Relaxed surfaces of CaSr4O5 (R-3m)

Miller indices refer to the conventional cell with roughly a = 3.6 Å, c = 44.1 Å. A slab's termination, or an adsorbate's site, needn't be the most stable one. Unless it was free, the lattice is the bulk crystal's, which may come from another functional.

A (10-17) slab (8 Ca, 40 O and 32 Sr atoms), relaxed in r2SCAN with the first 30 atoms held:
80
Lattice="7.192 0 0 -1.798 16.4031 0 0 0 26.5679" pbc="T T F"
O 0 5.609 11.286
O 3.596 5.609 11.286
Sr 1.798 7.417 11.55
Sr 5.394 7.417 11.55
O 0 9.222 11.816
O 3.596 9.222 11.816
Ca 1.798 10.885 12.153
Ca 5.394 10.885 12.153
O 0 12.547 12.489
O 3.596 12.547 12.489
Sr 1.798 14.353 12.755
Sr 5.394 14.353 12.755
O 0 16.16 13.019
O 3.596 16.16 13.019
Sr 0 1.565 13.284
Sr 3.596 1.565 13.284
O 1.798 3.373 13.549
O 5.394 3.373 13.549
Sr 0 5.181 13.813
Sr 3.596 5.181 13.813
O 1.798 6.989 14.078
O 5.394 6.989 14.078
Sr 0 8.796 14.342
Sr 3.596 8.796 14.342
O 1.798 10.602 14.608
O 5.394 10.602 14.608
Ca 0 12.264 14.944
Ca 3.596 12.264 14.944
O 1.798 13.927 15.281
O 5.394 13.927 15.281
Sr 1.798 15.721 7.572
O 1.972 0.849 8
O 5.22 0.849 8
Sr 0 2.347 8.142
Sr 3.596 2.646 8.257
O 1.776 4.336 8.563
O 5.416 4.336 8.563
Sr 0 6.044 8.758
Sr 3.596 6.11 8.782
O 1.805 7.916 9.16
O 5.387 7.913 9.161
Ca 0.002 9.523 9.517
Ca 3.593 9.538 9.52
O 1.798 11.178 9.819
O 5.394 11.169 9.804
O 1.798 14.744 9.832
Sr -0.029 12.927 9.98
Sr 3.626 12.931 9.98
O 5.394 14.66 10.332
Sr 1.752 0.161 10.376
Sr 5.44 0.162 10.376
O 0 1.964 10.652
O 3.596 1.997 10.756
Sr 1.789 3.788 11.006
Sr 5.403 3.788 11.006
Sr 0.007 15.777 15.533
Sr 3.588 15.777 15.533
O 0 1.144 15.799
O 3.596 1.179 15.898
Sr 1.845 2.981 16.196
Sr 5.347 2.98 16.196
O 3.596 4.892 16.244
Sr 1.827 6.634 16.602
Sr 5.365 6.629 16.601
O 0 4.8 16.753
O 0.001 8.388 16.803
O 3.595 8.396 16.82
Sr 1.796 10.201 17.121
Sr 5.396 10.177 17.12
O -0.01 11.929 17.264
O 3.607 11.929 17.263
Ca 5.393 13.551 17.543
Ca 1.798 13.628 17.575
O 0.027 15.176 17.917
O 3.57 15.176 17.916
Sr 0 0.45 18.305
Sr 3.595 0.753 18.407
O 1.623 2.253 18.561
O 5.569 2.252 18.561
Sr 0 3.784 18.999
